Relaxed structures from a DFT study of Mo(CO)6 adsorbed on bare monoclinic ZrO2(-111)

They can include metastable forms and reference structures, such as a clean host or a free molecule. Learned potentials proposed many of the starting structures, and made any amorphous part.

A slab (C6MoO78Zr36), relaxed in r2SCAN+rVV10 with the first 36 atoms held:
121
Lattice="11.9703 0 0 -4.9808 11.1149 0 0 0 30" pbc="T T F"
O 8.003 3.232 5
O 2.352 6.937 5
O -3.298 10.642 5
O 10.682 0.442 5.446
O 5.032 4.147 5.446
O -0.619 7.852 5.446
O 4.436 0.532 5.537
O -1.214 4.237 5.537
O 5.106 7.942 5.537
O 8.232 0.659 5.926
Zr 9.528 2.347 5.899
O 2.582 4.364 5.926
Zr 3.877 6.052 5.899
O -3.069 8.069 5.926
Zr -1.773 9.757 5.899
O 1.8 2.027 6.142
O 8.12 5.732 6.142
O 2.47 9.437 6.142
Zr 3.832 2.599 6.155
Zr -1.819 6.304 6.155
Zr 4.501 10.009 6.155
Zr 6.307 0.128 6.431
Zr 0.589 0.353 6.428
Zr 0.657 3.833 6.431
Zr 6.909 4.058 6.428
Zr 6.976 7.538 6.431
Zr 1.258 7.763 6.428
O 5.876 2.143 6.948
O 0.226 5.848 6.948
O 6.546 9.553 6.948
O -0.562 2.257 7.149
O 5.758 5.962 7.149
O 0.108 9.667 7.149
O 8.593 3.098 7.498
O 2.943 6.803 7.498
O -2.708 10.508 7.498
O 3.772 2.936 8.133
O -1.874 6.665 8.137
O 4.442 10.375 8.144
O 6.696 0.208 8.525
O 1.04 3.919 8.504
O 7.363 7.627 8.513
O 0.239 0.301 8.735
O 6.561 4.004 8.739
O 0.917 7.724 8.742
Zr -0.114 5.774 9.049
Zr 5.556 2.064 9.055
Zr 6.197 9.486 9.062
O -1.404 4.184 9.202
O 4.919 7.878 9.189
O 4.26 0.465 9.251
Zr -0.273 2.295 9.284
Zr 6.048 5.996 9.286
Zr 0.385 9.712 9.328
Zr 8.612 3.601 9.525
Zr 2.972 7.29 9.483
Zr -2.69 11.011 9.511
O 9.749 1.729 9.604
O 4.089 5.423 9.584
O -1.57 9.136 9.591
Zr 2.795 3.827 9.743
Zr 8.47 0.147 9.784
Zr -2.853 7.538 9.754
O 1.777 1.884 10.063
O 8.107 5.594 10.061
O 2.473 9.294 10.077
O 7.307 1.975 10.309
O 1.643 5.682 10.287
O -4.002 9.393 10.302
O 4.546 2.948 10.638
O -1.07 6.67 10.668
O 5.228 10.347 10.686
O -0.241 2.843 11.291
O 6.078 6.521 11.298
O 0.415 10.099 11.389
O 3.246 7.33 11.613
O 8.888 3.647 11.672
O -2.383 11.049 11.672
O 2.461 3.766 11.839
O 8.103 0.036 11.896
O -3.188 7.452 11.85
Zr 2.211 9.151 12.229
Zr 1.404 1.857 12.364
Zr 7.678 2.07 12.438
Zr 7.764 5.533 12.359
Zr 2.03 5.762 12.374
Zr -3.628 9.454 12.383
O 0.226 0.161 12.605
Zr 4.504 3.301 12.614
O 6.503 3.872 12.553
Zr -1.129 7.015 12.651
O 0.931 7.596 12.726
Zr 5.196 10.712 12.72
O 5.717 1.479 12.775
Zr -1.197 3.559 12.895
O 0.116 5.253 12.87
Zr 5.153 7.226 12.916
O 6.453 8.929 12.922
Zr -0.644 11.018 12.916
O 9.634 1.66 13.168
O 3.909 5.37 13.247
O -1.73 9.057 13.249
O 3.28 1.776 13.314
O -2.328 5.466 13.344
O 3.981 9.073 13.293
O 0.331 2.675 13.793
O 6.669 6.332 13.8
O 1.228 10.06 13.898
O 7.525 2.51 14.85
C 0.943 10.647 15.049
O -0.267 11.041 15.083
O 5.218 10.738 15.163
C 7.471 1.659 15.661
C 4.163 10.793 15.672
Mo 2.453 11.05 16.624
O 2.279 7.864 16.655
C 2.341 8.999 16.781
C 5.763 0.342 17.841
C 8.572 0.392 18.262
O 4.901 0.595 18.537
O 9.189 0.669 19.184

A slab (C6MoO78Zr36), relaxed in r2SCAN+rVV10 with the first 36 atoms held:
121
Lattice="11.9703 0 0 -4.9808 11.1149 0 0 0 30" pbc="T T F"
O 8.003 3.232 5
O 2.352 6.937 5
O -3.298 10.642 5
O 10.682 0.442 5.446
O 5.032 4.147 5.446
O -0.619 7.852 5.446
O 4.436 0.532 5.537
O -1.214 4.237 5.537
O 5.106 7.942 5.537
O 8.232 0.659 5.926
Zr 9.528 2.347 5.899
O 2.582 4.364 5.926
Zr 3.877 6.052 5.899
O -3.069 8.069 5.926
Zr -1.773 9.757 5.899
O 1.8 2.027 6.142
O 8.12 5.732 6.142
O 2.47 9.437 6.142
Zr 3.832 2.599 6.155
Zr -1.819 6.304 6.155
Zr 4.501 10.009 6.155
Zr 6.307 0.128 6.431
Zr 0.589 0.353 6.428
Zr 0.657 3.833 6.431
Zr 6.909 4.058 6.428
Zr 6.976 7.538 6.431
Zr 1.258 7.763 6.428
O 5.876 2.143 6.948
O 0.226 5.848 6.948
O 6.546 9.553 6.948
O -0.562 2.257 7.149
O 5.758 5.962 7.149
O 0.108 9.667 7.149
O 8.593 3.098 7.498
O 2.943 6.803 7.498
O -2.708 10.508 7.498
O 3.771 2.955 8.144
O -1.875 6.647 8.135
O 4.439 10.345 8.136
O 6.689 0.216 8.51
O 1.049 3.92 8.518
O 7.358 7.619 8.517
O 0.242 0.308 8.738
O 6.564 4.015 8.742
O 0.909 7.706 8.733
Zr -0.102 5.769 9.048
Zr 6.214 9.481 9.047
Zr 5.53 2.08 9.063
O 4.25 0.476 9.211
O -1.391 4.171 9.214
O 4.926 7.879 9.249
Zr -0.272 2.298 9.315
Zr 6.031 6.002 9.328
Zr 0.396 9.702 9.282
Zr 8.628 3.579 9.487
Zr 2.961 7.306 9.514
Zr -2.687 11.023 9.516
O 9.736 1.715 9.577
O 4.08 5.433 9.595
O -1.563 9.135 9.58
Zr 8.444 0.12 9.748
Zr -2.838 7.557 9.735
Zr 2.813 3.822 9.782
O 1.776 1.892 10.081
O 8.124 5.578 10.058
O 2.442 9.293 10.057
O 7.305 1.984 10.288
O 1.651 5.682 10.312
O -4.005 9.393 10.285
O 4.575 2.962 10.685
O -1.074 6.661 10.654
O 5.238 10.37 10.655
O 0.391 10.185 11.303
O -0.284 2.76 11.352
O 6.075 6.419 11.379
O 8.917 3.637 11.646
O -2.415 11.029 11.647
O 3.257 7.358 11.674
O 8.085 0.039 11.827
O -3.197 7.451 11.819
O 2.453 3.735 11.882
Zr 7.86 5.446 12.212
Zr 1.424 1.817 12.38
Zr 7.678 2.049 12.364
Zr 2.026 5.747 12.386
Zr 2.071 9.261 12.368
Zr -3.629 9.452 12.37
Zr -1.13 7.021 12.635
O 0.895 7.565 12.644
Zr 5.174 10.715 12.635
O 0.222 0.13 12.696
Zr 4.51 3.293 12.725
O 6.584 3.88 12.68
O 5.762 1.514 12.825
O 6.41 8.886 12.844
O 0.116 5.228 12.926
Zr 5.016 7.325 12.927
Zr -0.538 10.963 12.901
Zr -1.179 3.529 13.013
O 9.567 1.597 13.201
O 3.923 5.364 13.209
O 3.304 1.708 13.335
O -2.331 5.484 13.278
O -1.758 9.052 13.254
O 3.958 9.186 13.327
O 0.366 2.645 13.835
O 0.987 10.075 13.798
O 6.882 6.371 13.861
O 5.01 3.32 15.096
C 6.322 6.331 15.066
O 5.257 7.028 15.096
O 9.544 3.581 15.222
C 8.623 4.14 15.679
C 5.788 3.862 15.781
Mo 7.134 5.034 16.655
O -2.825 7.508 16.829
C 8.439 6.61 16.881
C 5.725 5.892 17.936
C 7.682 3.852 18.234
O 4.977 6.324 18.676
O 7.96 3.181 19.119

A slab (C6MoO78Zr36), relaxed in r2SCAN+rVV10 with the first 36 atoms held:
121
Lattice="11.9703 0 0 -4.9808 11.1149 0 0 0 30" pbc="T T F"
O 8.003 3.232 5
O 2.352 6.937 5
O -3.298 10.642 5
O 10.682 0.442 5.446
O 5.032 4.147 5.446
O -0.619 7.852 5.446
O 4.436 0.532 5.537
O -1.214 4.237 5.537
O 5.106 7.942 5.537
O 8.232 0.659 5.926
Zr 9.528 2.347 5.899
O 2.582 4.364 5.926
Zr 3.877 6.052 5.899
O -3.069 8.069 5.926
Zr -1.773 9.757 5.899
O 1.8 2.027 6.142
O 8.12 5.732 6.142
O 2.47 9.437 6.142
Zr 3.832 2.599 6.155
Zr -1.819 6.304 6.155
Zr 4.501 10.009 6.155
Zr 6.307 0.128 6.431
Zr 0.589 0.353 6.428
Zr 0.657 3.833 6.431
Zr 6.909 4.058 6.428
Zr 6.976 7.538 6.431
Zr 1.258 7.763 6.428
O 5.876 2.143 6.948
O 0.226 5.848 6.948
O 6.546 9.553 6.948
O -0.562 2.257 7.149
O 5.758 5.962 7.149
O 0.108 9.667 7.149
O 8.593 3.098 7.498
O 2.943 6.803 7.498
O -2.708 10.508 7.498
O 3.765 2.934 8.136
O -1.879 6.656 8.144
O 4.444 10.366 8.134
O 6.683 0.205 8.517
O 1.039 3.924 8.506
O 7.37 7.616 8.517
O 0.242 0.299 8.737
O 6.568 4.01 8.737
O 0.913 7.72 8.733
Zr -0.117 5.771 9.049
Zr 5.547 2.075 9.071
Zr 6.21 9.476 9.053
O -1.408 4.182 9.211
O 4.931 7.877 9.202
O 4.258 0.469 9.285
Zr -0.268 2.3 9.28
Zr 6.05 5.991 9.292
Zr 0.378 9.701 9.31
Zr 8.607 3.587 9.543
Zr 2.974 7.294 9.476
Zr -2.699 11.002 9.507
O 9.758 1.723 9.6
O 4.083 5.442 9.56
O -1.58 9.129 9.569
Zr 8.456 0.16 9.745
Zr 2.806 3.841 9.756
Zr -2.854 7.53 9.775
O 1.781 1.885 10.068
O 8.109 5.58 10.096
O 2.465 9.296 10.059
O 7.304 1.973 10.303
O 1.648 5.697 10.292
O -4.008 9.377 10.319
O 4.574 3.037 10.633
O -1.063 6.678 10.678
O 5.221 10.333 10.657
O -0.236 2.874 11.28
O 6.061 6.459 11.326
O 0.394 10.031 11.38
O 3.263 7.358 11.611
O 8.866 3.599 11.703
O -2.383 11.015 11.652
O 8.114 0.021 11.829
O 2.47 3.782 11.855
O -3.196 7.448 11.878
Zr 2.229 9.164 12.21
Zr 1.39 1.861 12.347
Zr 7.758 5.491 12.387
Zr 2.037 5.786 12.38
Zr -3.626 9.445 12.418
O 0.212 0.167 12.504
O 5.614 1.446 12.542
Zr 7.658 1.984 12.508
Zr 5.195 10.722 12.638
Zr 4.5 3.297 12.654
O 6.543 3.799 12.748
Zr -1.114 7.008 12.661
O 0.955 7.619 12.768
Zr -0.667 10.997 12.834
Zr -1.202 3.555 12.888
O 0.126 5.258 12.879
Zr 5.155 7.224 12.936
O 6.455 8.951 12.96
O 9.684 1.623 13.169
O -1.671 9.032 13.228
O 3.259 1.754 13.266
O -2.327 5.449 13.346
O 3.899 5.423 13.259
O 3.987 9.126 13.329
O 0.328 2.665 13.787
O 6.675 6.344 13.816
O 1.256 10.24 13.852
O 7.33 0.951 14.487
C 6.387 0.141 14.699
O -3.02 10.791 15.025
O 4.836 3.157 15.142
C -1.946 11.017 15.414
C 4.791 2.138 15.697
O 0.066 8.162 16.142
Mo 4.812 0.23 16.291
C -0.008 9.294 16.29
C 6.471 0.47 17.534
C 3.669 0.427 17.973
O 7.361 0.589 18.232
O 3.049 0.572 18.922

A slab (C6MoO78Zr36), relaxed in r2SCAN+rVV10 with the first 36 atoms held:
121
Lattice="11.9703 0 0 -4.9808 11.1149 0 0 0 30" pbc="T T F"
O 8.003 3.232 5
O 2.352 6.937 5
O -3.298 10.642 5
O 10.682 0.442 5.446
O 5.032 4.147 5.446
O -0.619 7.852 5.446
O 4.436 0.532 5.537
O -1.214 4.237 5.537
O 5.106 7.942 5.537
O 8.232 0.659 5.926
Zr 9.528 2.347 5.899
O 2.582 4.364 5.926
Zr 3.877 6.052 5.899
O -3.069 8.069 5.926
Zr -1.773 9.757 5.899
O 1.8 2.027 6.142
O 8.12 5.732 6.142
O 2.47 9.437 6.142
Zr 3.832 2.599 6.155
Zr -1.819 6.304 6.155
Zr 4.501 10.009 6.155
Zr 6.307 0.128 6.431
Zr 0.589 0.353 6.428
Zr 0.657 3.833 6.431
Zr 6.909 4.058 6.428
Zr 6.976 7.538 6.431
Zr 1.258 7.763 6.428
O 5.876 2.143 6.948
O 0.226 5.848 6.948
O 6.546 9.553 6.948
O -0.562 2.257 7.149
O 5.758 5.962 7.149
O 0.108 9.667 7.149
O 8.593 3.098 7.498
O 2.943 6.803 7.498
O -2.708 10.508 7.498
O 3.77 2.951 8.137
O -1.874 6.67 8.139
O 4.447 10.362 8.138
O 6.692 0.208 8.517
O 1.045 3.927 8.511
O 7.367 7.625 8.513
O 0.241 0.301 8.736
O 6.562 4.009 8.736
O 0.914 7.721 8.745
Zr 5.541 2.073 9.044
Zr -0.11 5.784 9.069
Zr 6.212 9.472 9.051
O 4.253 0.472 9.229
O -1.399 4.177 9.191
O 4.92 7.879 9.2
Zr -0.272 2.298 9.282
Zr 6.051 6 9.286
Zr 0.382 9.711 9.328
Zr 8.622 3.608 9.513
Zr 2.966 7.277 9.495
Zr -2.69 11.022 9.508
O 9.746 1.717 9.594
O 4.093 5.426 9.588
O -1.565 9.143 9.612
Zr 8.463 0.14 9.744
Zr 2.787 3.844 9.767
Zr -2.837 7.529 9.771
O 1.776 1.899 10.062
O 8.106 5.591 10.068
O 2.474 9.282 10.067
O 7.299 1.972 10.288
O 1.65 5.694 10.312
O -3.999 9.393 10.301
O 4.561 2.954 10.653
O -1.099 6.642 10.675
O 5.238 10.345 10.671
O -0.259 2.819 11.298
O 6.092 6.529 11.298
O 0.448 10.183 11.367
O 8.908 3.613 11.635
O 3.258 7.346 11.658
O -2.397 11.086 11.661
O 8.116 0.027 11.846
O 2.44 3.779 11.859
O -3.191 7.454 11.876
Zr 2.203 9.16 12.221
Zr 1.407 1.871 12.365
Zr 7.688 2.043 12.369
Zr 7.771 5.523 12.359
Zr -3.62 9.474 12.37
Zr 2.043 5.777 12.452
O 0.217 0.174 12.624
Zr 4.531 3.316 12.626
O 0.873 7.627 12.57
O 6.567 3.842 12.653
Zr -1.151 7.017 12.702
Zr 5.188 10.711 12.658
O 5.765 1.489 12.872
Zr -1.199 3.566 12.9
O 0.114 5.253 12.877
Zr 5.174 7.235 12.916
O 6.447 8.952 12.928
Zr -0.637 11.056 12.905
O 4.041 5.31 13.132
O -1.725 9.101 13.184
O 9.555 1.645 13.259
O 3.295 1.79 13.313
O -2.35 5.408 13.316
O 3.986 9.138 13.328
O 0.323 2.674 13.8
O 6.689 6.352 13.8
O 1.186 10.043 13.888
O 2.355 6.557 14.727
C 0.583 10.045 15.072
O -0.435 10.809 15.074
O -1.021 7.124 15.16
C 2.033 7.4 15.482
C -0.323 7.691 15.906
O 3.848 10.462 16.417
C 2.916 9.838 16.641
Mo 1.203 8.69 16.688
C 0.057 9.937 17.953
C 1.653 7.508 18.308
O -0.599 10.571 18.63
O 1.887 6.84 19.206
